Relaxed structures from a DFT study of W on In's site in In3AlAs4 (P-43m)

They can include metastable forms and reference structures, such as a clean host or a free molecule. Learned potentials proposed many of the starting structures, and made any amorphous part.

A periodic cell (Al6As24In17W, charge +3), relaxed in r2SCAN+rVV10:
48
Lattice="-5.9727 -5.9727 5.9727 -5.9727 5.9727 5.9727 -5.9727 0 -11.9455" pbc="T T T"
As -7.281 1.569 -7.524
In -8.923 -2.923 -6.01
Al -11.895 0.007 -5.992
Al -5.895 0.011 -5.971
In -8.989 3.053 -5.938
As -7.361 -1.413 -4.577
As -10.498 1.413 -4.547
As -4.547 1.463 -4.533
As -13.372 4.53 -4.541
As -10.642 -4.398 -4.415
As -13.257 -1.543 -4.421
W -11.947 -2.97 -2.979
In -8.912 -0.001 -3.037
In -2.982 0 -2.986
In -11.938 2.985 -2.993
In -14.975 0.005 -2.929
In -5.98 2.976 -2.942
As -10.634 -1.534 -1.539
As -4.53 -1.428 -1.439
As -13.381 1.426 -1.429
As -7.419 1.402 -1.416
As -10.515 4.533 -1.436
In -8.916 -3.041 0.009
Al -11.993 0.009 0.02
Al -5.966 -0.016 -0.012
Al -0.076 0.012 -0.003
In -8.948 2.98 0.008
As -7.406 -1.425 1.407
As -10.489 1.39 1.402
As -7.41 4.54 1.439
As -13.375 -1.422 1.456
As -4.581 1.442 1.454
In -5.957 -2.994 2.938
In -3.002 -0.01 2.92
In -11.889 2.983 2.948
In -8.957 -0.032 2.988
In -6.021 2.979 3.02
In -14.906 -0.005 3.056
As -7.392 -4.506 4.53
As -4.538 -1.424 4.524
As -13.327 1.45 4.52
As -10.509 -1.426 4.567
As -7.421 1.39 4.572
As -4.587 4.561 4.576
In -9.002 -3.045 5.959
Al -11.952 -0.015 5.983
In -8.97 2.979 5.96
As -10.495 1.4 7.388

A periodic cell (Al6As24In17W, charge +1, atomic moments summing to 1.7 μB), relaxed in r2SCAN+rVV10:
48
Lattice="-5.9727 -5.9727 5.9727 -5.9727 5.9727 5.9727 -5.9727 0 -11.9455" pbc="T T T"
As -7.318 1.52 -7.485
In -8.963 -2.961 -5.982
Al -11.913 -0.003 -5.969
Al -5.933 0.021 -5.984
In -8.953 3.012 -5.965
As -7.388 -1.413 -4.573
As -10.603 -4.447 -4.455
As -13.283 -1.513 -4.462
As -10.5 1.432 -4.547
As -4.54 1.445 -4.529
W -11.947 -2.978 -2.982
In -14.929 -0.015 -2.961
In -8.954 -0.017 -3.011
In -2.983 -0.006 -2.987
In -11.941 2.995 -2.987
In -5.98 2.985 -2.965
As -10.607 -1.51 -1.509
As -16.5 -1.408 -1.397
As -4.54 -1.435 -1.436
As -13.384 1.437 -1.424
As -7.418 1.406 -1.431
As -10.508 4.536 -1.423
In -8.956 -3.011 -0.011
Al -11.975 -0.002 -0.002
Al -5.971 -0.008 -0.006
Al -0.039 0.024 0.014
In -8.948 2.975 0.006
As -13.383 -1.412 1.45
As -7.411 -1.434 1.411
As -10.505 1.403 1.412
As -4.56 1.435 1.439
As -7.399 4.535 1.438
In -5.959 -2.99 2.961
In -14.943 0.017 3.014
In -8.957 -0.017 2.987
In -2.972 0.013 2.958
In -11.929 2.987 2.958
In -5.98 2.988 3.015
As -7.4 -4.527 4.528
As -4.533 -1.414 4.525
As -13.352 1.437 4.534
As -10.504 -1.432 4.562
As -7.404 1.402 4.559
In -8.959 -3.011 5.98
Al -11.946 -0.007 5.981
In -8.964 2.974 5.963
As -10.493 1.405 7.401
As -7.406 4.533 7.397

A periodic cell (Al6As24In17W, charge -1), relaxed in r2SCAN+rVV10:
48
Lattice="-5.9727 -5.9727 5.9727 -5.9727 5.9727 5.9727 -5.9727 0 -11.9455" pbc="T T T"
In -8.941 0.013 -8.943
As -7.319 1.518 -7.5
Al -11.955 -5.961 -5.96
In -9 -2.998 -5.966
Al -11.955 -0.017 -5.955
Al -5.986 0.012 -6.001
In -8.936 2.976 -5.991
As -7.417 -1.42 -4.57
As -10.518 1.434 -4.556
As -10.631 -4.449 -4.459
As -13.273 -1.536 -4.455
As -4.546 1.422 -4.549
W -11.962 -2.997 -2.998
In -14.906 -0.04 -3.005
In -9.006 -0.043 -2.986
In -2.997 -0.014 -2.997
In -11.956 2.986 -2.992
In -5.986 2.976 -2.997
As -10.648 -1.545 -1.543
As -16.492 -1.419 -1.415
As -4.561 -1.447 -1.443
As -13.394 1.432 -1.43
As -7.424 1.406 -1.449
As -10.52 4.535 -1.432
In -9.001 -2.979 -0.046
Al -11.953 -0.021 -0.037
Al -5.984 -0.007 -0.009
In -8.964 2.971 -0.01
As -13.381 -1.415 1.429
As -7.423 -1.446 1.406
As -10.525 1.407 1.412
As -4.547 1.414 1.416
As -7.402 4.525 1.428
In -5.981 -2.997 2.975
In -14.975 0.021 2.954
In -8.969 -0.018 2.977
In -11.975 2.973 2.96
In -5.956 2.975 2.993
As -7.419 -4.553 4.528
As -10.519 -1.446 4.546
As -4.56 -1.419 4.529
As -13.386 1.415 4.538
As -7.408 1.407 4.539
In -8.936 -2.978 5.994
Al -11.954 -0.006 5.966
In -8.97 2.97 5.962
As -10.513 1.41 7.401
As -7.419 4.533 7.391

A periodic cell (Al6As24In17W, charge -1, atomic moments summing to 1.5 μB), relaxed in r2SCAN+rVV10:
48
Lattice="-5.9727 -5.9727 5.9727 -5.9727 5.9727 5.9727 -5.9727 0 -11.9455" pbc="T T T"
As -7.392 -1.419 -10.52
In -8.913 0.029 -8.928
As -7.332 1.519 -7.409
In -8.967 -2.997 -6.005
Al -11.938 -0.021 -5.963
Al -5.973 0.017 -5.956
In -8.952 2.983 -5.942
As -7.431 -1.416 -4.559
As -10.593 -4.439 -4.52
As -13.207 -1.55 -4.455
As -10.521 1.415 -4.534
As -4.531 1.438 -4.529
W -11.953 -3.07 -2.979
In -5.992 -2.98 -3.011
In -14.866 -0.051 -3.032
In -2.983 -0.008 -2.986
In -11.941 2.983 -2.984
In -9.012 -0.05 -2.95
As -10.674 -1.547 -1.525
As -16.456 -1.407 -1.412
As -4.557 -1.43 -1.432
As -13.362 1.414 -1.439
As -7.41 1.427 -1.444
As -10.521 4.559 -1.422
In -8.997 -2.977 -0.05
Al -11.947 -0.023 -0.012
Al -5.977 0.018 0.002
In -8.951 2.994 -0.008
As -7.428 -1.426 1.4
As -10.509 1.427 1.417
As -4.535 1.427 1.442
As -7.384 4.54 1.433
As -13.374 -1.414 1.451
In -11.934 -2.972 3.002
In -5.978 -2.973 2.966
In -14.975 0.035 2.953
In -8.956 0.008 2.986
In -5.946 2.996 3.013
As -7.409 -4.532 4.528
As -4.541 -1.415 4.523
As -13.377 1.425 4.534
As -10.488 -1.423 4.572
As -7.401 1.428 4.555
Al -5.971 -5.95 5.965
In -8.918 -2.973 6.017
Al -11.938 0.017 5.973
In -8.965 2.994 5.976
As -10.502 1.427 7.414

A periodic cell (Al6As24In17W, charge -3), relaxed in r2SCAN+rVV10:
48
Lattice="-5.9727 -5.9727 5.9727 -5.9727 5.9727 5.9727 -5.9727 0 -11.9455" pbc="T T T"
In -8.903 0.039 -8.889
As -7.213 1.572 -7.572
In -8.968 -2.921 -5.968
Al -5.988 0.069 -6
In -8.906 2.88 -6.021
Al -11.971 -0.053 -5.883
As -10.447 -4.617 -4.632
As -7.411 -1.348 -4.549
As -10.512 1.407 -4.52
As -4.503 1.446 -4.547
As -13.149 -1.659 -4.376
W -11.755 -3.19 -3.146
In -14.843 -0.086 -3.065
In -5.999 -2.966 -3.029
In -2.984 -0.003 -2.984
In -11.955 2.957 -2.989
In -9.043 -0.068 -2.887
As -10.747 -1.62 -1.593
As -7.394 1.447 -1.455
As -16.449 -1.447 -1.427
As -4.564 -1.429 -1.426
As -13.4 1.431 -1.424
As -10.53 4.543 -1.418
In -9.021 -2.907 -0.079
Al -11.936 -0.035 -0.064
Al -5.99 0.028 0.002
In -8.949 2.993 -0.005
As -13.362 -1.445 1.396
As -7.444 -1.397 1.412
As -1.44 -1.436 1.427
As -10.524 1.427 1.41
As -4.531 1.402 1.429
As -7.383 4.54 1.43
In -11.919 -2.957 2.974
In -5.995 -2.962 2.975
In -14.916 -0.036 2.988
In -8.973 0.04 3.007
In -5.928 2.975 3.001
As -7.413 -4.536 4.541
As -4.572 -1.391 4.539
As -13.384 1.446 4.53
As -10.496 -1.41 4.587
As -7.384 1.414 4.572
Al -5.985 5.935 5.93
Al -11.948 0.044 5.974
In -8.972 2.977 5.98
In -8.905 -2.945 6.061
As -10.523 1.438 7.431

A periodic cell (Al6As24In17W, charge -3, atomic moments summing to 1.2 μB), relaxed in r2SCAN+rVV10:
48
Lattice="-5.9727 -5.9727 5.9727 -5.9727 5.9727 5.9727 -5.9727 0 -11.9455" pbc="T T T"
As -7.397 -1.42 -10.498
In -8.922 0.035 -8.899
As -10.497 -1.415 -7.374
As -7.297 1.486 -7.436
Al -11.933 0.007 -5.959
Al -5.982 -0.013 -5.956
In -8.903 2.955 -5.981
Al -11.916 -5.946 -5.937
In -8.989 -3.054 -5.926
As -4.517 1.425 -4.561
As -13.273 -1.494 -4.513
As -7.41 -1.448 -4.539
As -10.491 1.418 -4.539
As -10.68 -4.396 -4.418
W -12.084 -3.004 -3.018
In -14.874 -0.033 -3.021
In -2.993 -0.008 -2.991
In -11.928 2.969 -2.979
In -9.015 -0.095 -2.928
As -10.722 -1.619 -1.606
As -7.393 1.425 -1.451
As -16.453 -1.407 -1.398
As -4.563 -1.431 -1.421
As -13.357 1.413 -1.42
As -10.505 4.561 -1.434
In -8.999 -2.915 -0.082
Al -11.918 -0.064 -0.058
Al -5.976 0.025 0.019
In -8.949 2.987 -0.02
As -13.365 -1.415 1.43
As -7.407 -1.412 1.432
As -10.515 1.413 1.404
As -4.519 1.433 1.435
As -7.383 4.546 1.425
In -14.974 0.065 2.915
In -11.924 -2.981 2.966
In -5.97 -2.954 3.01
In -8.943 0.033 2.99
In -11.964 2.96 2.982
In -5.927 3.015 2.998
As -7.396 -4.569 4.536
As -10.498 -1.419 4.548
As -7.385 1.463 4.546
As -13.38 1.412 4.554
In -8.911 -2.971 5.987
Al -11.927 0.021 5.97
In -8.958 3.003 5.99
As -10.515 1.445 7.427

A periodic cell (Al6As24In17W, charge -3, atomic moments summing to 2.7 μB), relaxed in r2SCAN+rVV10:
48
Lattice="-5.9727 -5.9727 5.9727 -5.9727 5.9727 5.9727 -5.9727 0 -11.9455" pbc="T T T"
In -8.878 0.008 -8.876
As -7.22 1.476 -7.468
As -10.512 -1.434 -7.394
Al -11.934 -0.002 -5.967
Al -6.001 -0.04 -5.959
In -8.869 2.919 -6.036
Al -11.902 5.924 -6.004
In -9.021 -3.06 -5.93
As -10.486 1.424 -4.564
As -4.526 1.398 -4.564
As -10.681 -4.5 -4.5
As -13.192 -1.511 -4.495
As -7.451 -1.451 -4.528
In -14.844 -0.047 -3.072
W -11.93 -2.994 -2.999
In -6.008 -2.99 -2.979
In -2.981 -0.014 -2.996
In -11.935 2.955 -2.996
In -9.023 -0.047 -2.927
As -16.419 -1.453 -1.463
As -10.675 -1.503 -1.498
As -4.56 -1.427 -1.427
As -13.375 1.419 -1.428
As -7.371 1.437 -1.449
As -10.514 4.537 -1.433
In -9.011 -2.95 -0.073
Al -11.929 0.002 -0.016
Al -5.964 0.025 0.021
In -8.944 2.986 -0.022
As -13.354 -1.436 1.406
As -7.415 -1.422 1.416
As -4.483 1.403 1.438
As -10.511 1.454 1.439
As -7.375 4.54 1.415
In -14.994 0.009 2.886
In -11.909 -2.976 2.957
In -5.986 -2.974 2.997
In -8.95 0.021 2.984
In -5.919 2.98 2.963
As -7.395 -4.582 4.54
As -13.413 1.402 4.519
As -7.383 1.453 4.526
As -10.489 -1.425 4.551
Al -11.943 0.023 5.944
In -8.878 -2.957 6.02
In -8.963 2.985 5.974
As -10.532 1.438 7.404
As -7.391 4.533 7.392

A periodic cell (Al6As24In17W, charge -2, atomic moments summing to 0.6 μB), relaxed in r2SCAN+rVV10:
48
Lattice="-5.9727 -5.9727 5.9727 -5.9727 5.9727 5.9727 -5.9727 0 -11.9455" pbc="T T T"
In -8.95 0.009 -8.934
As -7.356 1.499 -7.457
Al -11.947 -5.951 -5.968
In -8.991 -3.014 -5.982
Al -5.995 0.013 -5.983
In -8.951 2.973 -5.982
Al -11.961 -0.033 -5.936
As -7.433 -1.419 -4.569
As -10.607 -4.449 -4.483
As -10.519 1.419 -4.545
As -4.541 1.426 -4.549
As -13.217 -1.583 -4.432
W -11.974 -3.085 -2.985
In -6.008 -2.987 -3.017
In -9.025 -0.067 -2.952
In -2.997 -0.011 -2.995
In -11.953 2.971 -2.993
As -10.688 -1.591 -1.573
As -7.416 1.425 -1.46
As -16.482 -1.409 -1.419
As -4.568 -1.436 -1.434
As -13.383 1.414 -1.445
As -10.527 4.546 -1.434
In -9.012 -2.965 -0.069
Al -11.94 -0.039 -0.06
Al -5.99 0.018 -0.006
In -8.965 2.979 -0.017
As -13.374 -1.417 1.416
As -7.436 -1.428 1.395
As -1.44 -1.431 1.421
As -10.533 1.415 1.405
As -4.548 1.422 1.425
As -7.398 4.534 1.42
In -14.97 0.018 2.938
In -11.944 -2.977 2.976
In -5.991 -2.979 2.97
In -8.968 0.011 2.975
In -5.955 2.989 3
As -7.425 -4.545 4.529
As -4.567 -1.423 4.539
As -13.386 1.415 4.532
As -7.402 1.416 4.548
As -10.505 -1.425 4.555
In -8.924 -2.956 6.014
Al -11.947 0.013 5.964
In -8.973 2.98 5.967
As -10.517 1.421 7.411
In -8.905 -0.066 8.903

A periodic cell (Al6As24In17W, charge -2, atomic moments summing to 2.1 μB), relaxed in r2SCAN+rVV10:
48
Lattice="-5.9727 -5.9727 5.9727 -5.9727 5.9727 5.9727 -5.9727 0 -11.9455" pbc="T T T"
In -8.905 0.047 -8.923
As -7.293 1.515 -7.449
In -8.996 -3.033 -5.978
Al -11.944 -0.048 -5.968
Al -6 -0.001 -5.965
In -8.942 2.94 -5.987
As -7.445 -1.435 -4.556
As -10.528 1.399 -4.55
As -10.663 -4.455 -4.527
As -13.236 -1.573 -4.486
As -4.546 1.415 -4.545
W -11.94 -3.023 -2.986
In -6.008 -2.993 -3.008
In -2.999 -0.02 -2.996
In -11.955 2.964 -2.995
In -9.027 -0.063 -2.94
As -10.663 -1.546 -1.489
As -7.409 1.425 -1.453
As -16.462 -1.443 -1.445
As -4.57 -1.441 -1.432
As -13.383 1.401 -1.442
As -10.538 4.553 -1.437
In -8.997 -2.969 -0.033
Al -11.968 -0.034 -0.012
Al -5.987 0.011 0.002
In -8.964 2.991 -0.029
As -13.417 -1.42 1.437
As -7.424 -1.421 1.421
As -1.43 -1.424 1.419
As -10.526 1.431 1.409
As -4.532 1.418 1.423
As -7.396 4.529 1.42
In -15.013 0.057 2.927
In -11.952 -2.973 2.968
In -5.989 -2.977 2.987
In -8.972 0.018 2.98
In -5.955 2.973 2.988
As -7.421 -4.562 4.525
As -10.522 -1.419 4.54
As -4.527 -1.424 4.52
As -13.404 1.422 4.528
As -7.406 1.422 4.553
In -8.936 -2.967 5.986
Al -11.958 0.014 5.956
In -8.973 2.986 5.98
As -10.532 1.424 7.407
In -8.904 -0.065 8.882
Al -11.941 -0.012 11.912

A periodic cell (Al6As24In17W, atomic moments summing to 0.9 μB), relaxed in r2SCAN+rVV10:
48
Lattice="-5.9727 -5.9727 5.9727 -5.9727 5.9727 5.9727 -5.9727 0 -11.9455" pbc="T T T"
In -8.932 0.012 -8.949
As -7.311 1.522 -7.489
Al -11.964 -5.949 -5.951
In -8.974 -2.971 -5.966
Al -11.932 -0.01 -5.958
Al -5.953 0.022 -5.991
In -8.94 3.003 -5.979
As -7.397 -1.405 -4.566
As -10.499 1.437 -4.551
As -10.61 -4.445 -4.451
As -13.28 -1.523 -4.456
As -4.536 1.439 -4.536
W -11.948 -2.981 -2.985
In -14.911 -0.021 -2.988
In -8.973 -0.023 -2.986
In -2.983 -0.003 -2.986
In -11.942 2.992 -2.985
As -10.612 -1.525 -1.519
As -16.489 -1.401 -1.403
As -4.546 -1.434 -1.437
As -13.386 1.438 -1.418
As -7.411 1.42 -1.438
As -10.506 4.538 -1.423
In -8.966 -3.007 -0.031
Al -11.954 -0.01 -0.014
Al -5.974 0.001 -0.007
In -8.948 2.98 0.005
As -13.37 -1.417 1.442
As -7.419 -1.434 1.403
As -10.508 1.411 1.417
As -4.55 1.42 1.444
As -7.392 4.536 1.44
In -11.942 -2.983 2.998
In -5.971 -2.983 2.971
In -14.957 0.017 2.976
In -8.957 -0.014 2.986
In -11.946 2.988 2.959
In -5.962 2.989 3.014
As -7.404 -4.533 4.535
As -4.545 -1.42 4.534
As -13.36 1.42 4.529
As -10.499 -1.433 4.568
As -7.402 1.41 4.554
In -8.949 -3.005 5.999
Al -11.942 0.001 5.982
In -8.964 2.978 5.965
As -10.502 1.421 7.409
As -7.408 4.535 7.398

A periodic cell (Al6As24In17W, atomic moments summing to 2.4 μB), relaxed in r2SCAN+rVV10:
48
Lattice="-5.9727 -5.9727 5.9727 -5.9727 5.9727 5.9727 -5.9727 0 -11.9455" pbc="T T T"
In -8.892 0.053 -8.964
As -7.323 1.539 -7.4
In -8.955 -2.983 -6.03
Al -11.92 -0.017 -5.985
Al -5.973 0.022 -5.944
In -8.961 2.986 -5.92
As -10.59 -4.446 -4.556
As -7.425 -1.432 -4.559
As -13.358 4.555 -4.558
As -13.233 -1.54 -4.501
As -10.523 1.408 -4.528
As -4.549 1.443 -4.511
W -11.929 -3.038 -2.987
In -5.982 -2.982 -2.997
In -14.873 -0.064 -3.005
In -9.01 -0.065 -2.968
In -2.985 -0.008 -2.988
In -11.943 2.992 -2.986
In -5.991 2.995 -2.956
As -10.656 -1.525 -1.46
As -16.461 -1.434 -1.419
As -4.545 -1.432 -1.429
As -13.364 1.412 -1.442
As -7.432 1.401 -1.437
As -10.53 4.559 -1.414
In -8.984 -2.988 -0.001
Al -11.968 -0.008 0.023
Al -5.97 0.007 -0.001
In -8.957 2.988 -0.007
As -7.411 -1.422 1.416
As -10.513 1.43 1.425
As -4.53 1.437 1.427
As -7.395 4.535 1.431
As -13.403 -1.402 1.475
In -5.949 -2.979 2.955
In -8.957 0.005 2.988
In -14.99 0.052 2.991
In -5.959 2.986 2.998
As -7.393 -4.53 4.509
As -4.513 -1.399 4.499
As -13.384 1.439 4.545
As -10.507 -1.419 4.56
As -7.398 1.423 4.554
Al -5.973 -5.959 5.938
In -8.932 -2.99 5.97
Al -11.948 0.009 5.977
In -8.959 2.987 5.976
As -10.482 1.401 7.41

A periodic cell (Al6As24In17W, charge +2, atomic moments summing to 0.9 μB), relaxed in r2SCAN+rVV10:
48
Lattice="-5.9727 -5.9727 5.9727 -5.9727 5.9727 5.9727 -5.9727 0 -11.9455" pbc="T T T"
As -7.277 1.528 -7.499
In -8.941 -2.95 -5.987
Al -11.904 0.004 -5.981
Al -5.906 0.017 -5.98
In -8.972 3.026 -5.959
As -7.365 -1.417 -4.578
As -13.25 -1.519 -4.45
As -10.495 1.419 -4.545
As -4.54 1.461 -4.534
As -10.646 -4.438 -4.441
W -11.948 -2.974 -2.981
In -8.931 -0.021 -3.025
In -2.984 0.006 -2.987
In -11.94 2.991 -2.99
In -5.982 2.981 -2.957
In -14.955 -0.018 -2.945
As -10.639 -1.516 -1.519
As -4.534 -1.426 -1.435
As -13.386 1.427 -1.429
As -7.419 1.4 -1.427
As -10.505 4.535 -1.434
In -8.933 -3.023 -0.008
Al -11.983 0.007 0.01
Al -5.97 -0.011 -0.007
Al -0.066 0.021 0.009
In -8.944 2.978 0.004
As -13.379 -1.419 1.446
As -7.406 -1.431 1.41
As -10.498 1.401 1.406
As -7.406 4.543 1.436
As -4.575 1.44 1.45
In -2.989 0.006 2.945
In -5.954 -2.991 2.955
In -14.924 0.01 3.027
In -8.955 -0.021 2.987
In -11.903 2.988 2.956
In -6.006 2.988 3.015
As -7.402 -4.51 4.532
As -4.533 -1.421 4.532
As -13.337 1.443 4.523
As -10.508 -1.428 4.562
As -7.409 1.4 4.567
As -4.58 4.561 4.58
In -8.984 -3.024 5.977
Al -11.948 -0.011 5.981
In -8.971 2.976 5.964
As -10.494 1.4 7.398
As -7.409 4.532 7.405

A periodic cell (Al12As48In35W, charge +1, atomic moments summing to 1.7 μB), relaxed in r2SCAN+rVV10:
96
Lattice="5.9727 11.9455 5.9727 5.9727 5.9727 -11.9455 -5.9727 11.9455 -5.9727" pbc="T T T"
As 1.332 19.441 -16.397
In 2.978 17.931 -14.907
As 4.552 13.356 -13.361
As 1.427 16.477 -13.376
As 4.523 25.305 -13.368
In -2.981 14.932 -11.951
Al 0.028 17.931 -11.958
Al -0.002 11.94 -11.94
In 2.998 14.93 -11.94
In 2.983 20.885 -11.948
Al 5.968 23.884 -11.947
As 1.438 13.364 -10.515
As 7.398 13.389 -10.514
As -1.419 16.506 -10.54
As 4.544 16.5 -10.517
As 1.423 19.354 -10.508
As 4.529 22.465 -10.524
As 7.395 25.314 -10.517
As 4.63 10.431 -10.426
W 5.97 8.968 -8.96
In 0 14.94 -8.955
In 5.972 14.949 -8.957
In 2.989 17.924 -8.954
In 8.952 17.924 -8.964
In 5.971 20.906 -8.957
In 2.979 23.891 -8.957
In 5.969 26.867 -8.96
In 2.988 11.946 -8.932
As 4.636 7.499 -7.495
As 7.31 10.426 -7.492
As 1.408 10.524 -7.399
As -1.454 13.38 -7.391
As 4.545 13.389 -7.401
As 1.424 16.501 -7.398
As 7.4 16.501 -7.4
As 4.541 19.357 -7.397
As 1.426 22.468 -7.396
As 7.415 22.469 -7.391
As 4.546 25.314 -7.4
In 2.989 8.991 -5.982
Al 5.944 11.935 -5.985
Al -0.013 11.957 -5.962
In 2.98 14.942 -5.969
In 8.945 14.931 -5.978
In -2.995 14.961 -5.963
Al 0.002 17.931 -5.966
Al 5.967 17.922 -5.976
Al 11.912 17.931 -5.96
In 2.98 20.91 -5.968
In 8.96 20.886 -5.969
As 1.441 7.407 -4.562
As 7.397 13.353 -4.565
As -1.452 10.528 -4.539
As 4.544 10.521 -4.536
As 1.427 13.378 -4.545
As -1.42 16.493 -4.54
As 4.544 16.498 -4.546
As 10.512 16.48 -4.543
As 1.424 19.36 -4.532
As 7.386 19.357 -4.541
As 4.534 22.471 -4.54
In -2.98 5.975 -2.993
In 2.999 5.984 -2.993
In 0.004 8.964 -2.983
In 5.972 8.965 -2.974
In 2.986 11.961 -2.982
In 0.011 14.938 -2.983
In 5.98 14.935 -3.004
In 2.984 17.924 -2.987
In 8.963 17.934 -3.012
In -0.018 20.909 -2.973
In 5.955 20.911 -2.986
In 2.969 23.893 -2.985
As 1.429 4.549 -1.442
As 4.543 7.407 -1.423
As 1.43 10.524 -1.426
As -1.419 13.381 -1.43
As 4.553 13.386 -1.432
As 1.431 16.496 -1.427
As 7.421 16.501 -1.439
As 4.538 19.352 -1.427
As 1.412 22.48 -1.405
Al 0.029 5.965 0.011
In 2.992 8.971 0.001
Al 0.003 11.95 0.005
Al 5.972 11.951 -0.002
In 2.991 14.939 -0.005
Al 5.977 17.922 -0.013
In 2.974 20.904 0.001
As 4.546 10.528 1.432
As 1.43 13.385 1.426
As 7.4 13.381 1.423
As 4.551 16.499 1.418
In 2.978 5.97 2.964
In 5.971 14.938 2.973
As 4.544 13.383 4.534

A periodic cell (Al12As48In35W, atomic moments summing to 2.4 μB), relaxed in r2SCAN+rVV10:
96
Lattice="5.9727 11.9455 5.9727 5.9727 5.9727 -11.9455 -5.9727 11.9455 -5.9727" pbc="T T T"
As 1.3 19.458 -16.387
In 0.002 14.936 -14.928
In 2.939 17.955 -14.935
As 1.43 16.485 -13.365
As 4.529 19.347 -13.371
As 4.514 25.294 -13.372
In 2.953 20.9 -11.953
Al 5.957 5.997 -11.925
In 3.005 8.963 -11.938
Al 0.007 11.941 -11.937
In -2.98 14.929 -11.941
In 2.994 14.931 -11.946
Al 0.024 17.889 -11.903
Al 5.963 17.919 -11.945
Al 5.965 23.888 -11.943
As 4.651 10.5 -10.521
As 1.445 13.361 -10.508
As 7.39 13.374 -10.518
As -1.42 16.465 -10.496
As 4.542 16.493 -10.509
As 1.432 19.338 -10.488
As 7.396 19.35 -10.52
As 4.532 22.458 -10.524
In 0.005 8.963 -8.957
W 5.869 8.98 -8.971
In -2.995 11.944 -8.951
In 3.018 11.92 -8.965
In 8.904 11.91 -8.95
In 5.968 14.931 -8.956
In 8.951 17.916 -8.965
In 5.97 20.906 -8.955
In 2.99 23.891 -8.954
In 3.036 6.011 -8.943
In 0.003 14.909 -8.931
In 2.992 17.914 -8.934
In -0.002 20.902 -8.944
As 7.281 10.396 -7.486
As 4.691 7.436 -7.415
As 1.442 10.514 -7.399
As -1.449 13.367 -7.373
As 4.545 13.368 -7.397
As 1.425 16.486 -7.381
As 7.4 16.489 -7.397
As 4.553 19.348 -7.383
As 1.43 22.464 -7.394
As 7.413 22.466 -7.396
As 4.552 25.317 -7.396
Al 0.01 5.975 -5.982
In -2.988 8.966 -5.972
In 3.025 8.955 -5.991
Al 0.004 11.941 -5.97
Al 5.963 11.916 -5.982
In 2.988 14.925 -5.962
In 8.956 14.93 -5.969
Al -0.009 17.914 -5.953
Al 5.986 17.918 -5.959
In 2.984 20.905 -5.962
In -3.028 14.932 -5.949
As 1.449 7.406 -4.563
As 7.401 13.351 -4.559
As -1.45 10.545 -4.544
As 4.543 10.518 -4.527
As 1.424 13.373 -4.536
As -1.449 16.487 -4.536
As 4.55 16.49 -4.54
As 10.515 16.489 -4.542
As 1.421 19.352 -4.53
As 7.419 19.353 -4.533
As 4.543 22.466 -4.537
In -2.985 5.982 -2.996
In 2.995 5.972 -2.99
In 0.007 8.983 -3.013
In 2.986 11.956 -2.974
In -0.014 14.931 -2.982
In 5.993 14.935 -2.993
In 2.986 17.918 -2.983
In -0.023 20.9 -2.967
As -1.425 7.425 -1.459
As 1.427 4.548 -1.442
As 4.542 7.396 -1.418
As 1.428 10.519 -1.422
As 4.556 13.386 -1.427
As 1.422 16.49 -1.428
As 7.431 16.505 -1.434
As 4.545 19.352 -1.428
As 1.411 22.476 -1.409
Al 0.013 6.003 -0.043
In 2.983 8.955 0.007
Al 5.974 11.946 0.003
In 2.986 14.937 -0.003
As 4.544 10.517 1.43
As 7.401 13.374 1.429
As 4.548 16.498 1.418
As 1.421 19.351 1.423
In 5.969 14.936 2.978
As 4.54 13.376 4.533

A periodic cell (Al12As48In35W, charge +2, atomic moments summing to 0.9 μB), relaxed in r2SCAN+rVV10:
96
Lattice="5.9727 11.9455 5.9727 5.9727 5.9727 -11.9455 -5.9727 11.9455 -5.9727" pbc="T T T"
As 1.301 19.449 -16.39
In 2.995 17.919 -14.89
As 1.428 16.468 -13.379
As 4.516 25.303 -13.357
In -2.976 14.927 -11.95
In 3.012 14.926 -11.942
Al 0.047 17.917 -11.946
In 3.003 20.868 -11.934
As 1.442 13.361 -10.523
As 7.399 13.391 -10.509
As -1.412 16.497 -10.54
As 4.545 16.501 -10.518
As 1.422 19.357 -10.503
As 4.525 22.473 -10.52
As 7.392 25.309 -10.518
As 4.664 10.416 -10.42
W 5.97 8.965 -8.962
In 5.972 14.956 -8.957
In 2.997 17.924 -8.952
In 8.943 17.925 -8.965
In 5.969 20.901 -8.958
In 2.971 23.891 -8.951
In 5.968 26.855 -8.96
In 2.969 11.953 -8.916
In 0 14.932 -8.948
In 0.001 20.911 -8.935
As 4.672 7.509 -7.5
As 7.276 10.412 -7.499
As 1.394 10.517 -7.403
As -1.463 13.367 -7.393
As 4.545 13.389 -7.407
As 1.425 16.5 -7.403
As 7.398 16.503 -7.397
As 4.54 19.36 -7.393
As 1.425 22.467 -7.391
As 7.418 22.476 -7.396
As 4.546 25.308 -7.4
In 2.972 9.005 -5.969
Al 5.928 11.945 -5.974
Al -0.017 11.957 -5.96
In 2.976 14.944 -5.969
In 8.932 14.93 -5.975
In -2.976 14.976 -5.972
Al 0.008 17.931 -5.967
Al 5.961 17.919 -5.978
Al 11.895 17.918 -5.97
In 2.976 20.908 -5.965
In 8.937 20.868 -5.985
Al 5.967 23.881 -5.967
As 1.445 7.397 -4.559
As 7.392 13.35 -4.561
As -1.46 10.524 -4.548
As 4.546 10.513 -4.532
As 1.429 13.373 -4.549
As -1.408 16.487 -4.535
As 4.543 16.495 -4.547
As 10.512 16.474 -4.538
As 1.423 19.356 -4.53
As 7.374 19.36 -4.537
As 4.528 22.472 -4.541
In 3.013 5.98 -2.99
In 0.007 8.969 -2.985
In 2.985 11.963 -2.978
In 0.028 14.937 -2.982
In 5.982 14.941 -3.004
In 2.983 17.921 -2.988
In 8.948 17.926 -3.029
In -0.024 20.901 -2.976
In 5.935 20.909 -2.987
In 2.954 23.885 -2.99
As 1.429 4.542 -1.448
As -1.414 7.378 -1.422
As 4.545 7.404 -1.417
As 1.432 10.521 -1.424
As -1.408 13.382 -1.434
As 4.558 13.387 -1.435
As 1.435 16.496 -1.425
As 7.429 16.505 -1.432
As 4.534 19.348 -1.426
As 1.403 22.474 -1.405
Al 0.05 5.974 -0.001
In 3 8.975 0.005
Al 0.009 11.947 0.008
Al 5.97 11.951 -0.002
In 2.993 14.937 -0.009
Al -0.003 17.906 -0.002
Al 5.976 17.923 -0.015
In 2.966 20.896 -0.005
As 4.546 10.533 1.44
As 1.43 13.389 1.424
As 7.4 13.38 1.418
As 4.553 16.498 1.412
In 2.995 5.979 2.951
In 5.97 14.936 2.961
In 2.998 17.919 2.972
As 4.546 13.387 4.531
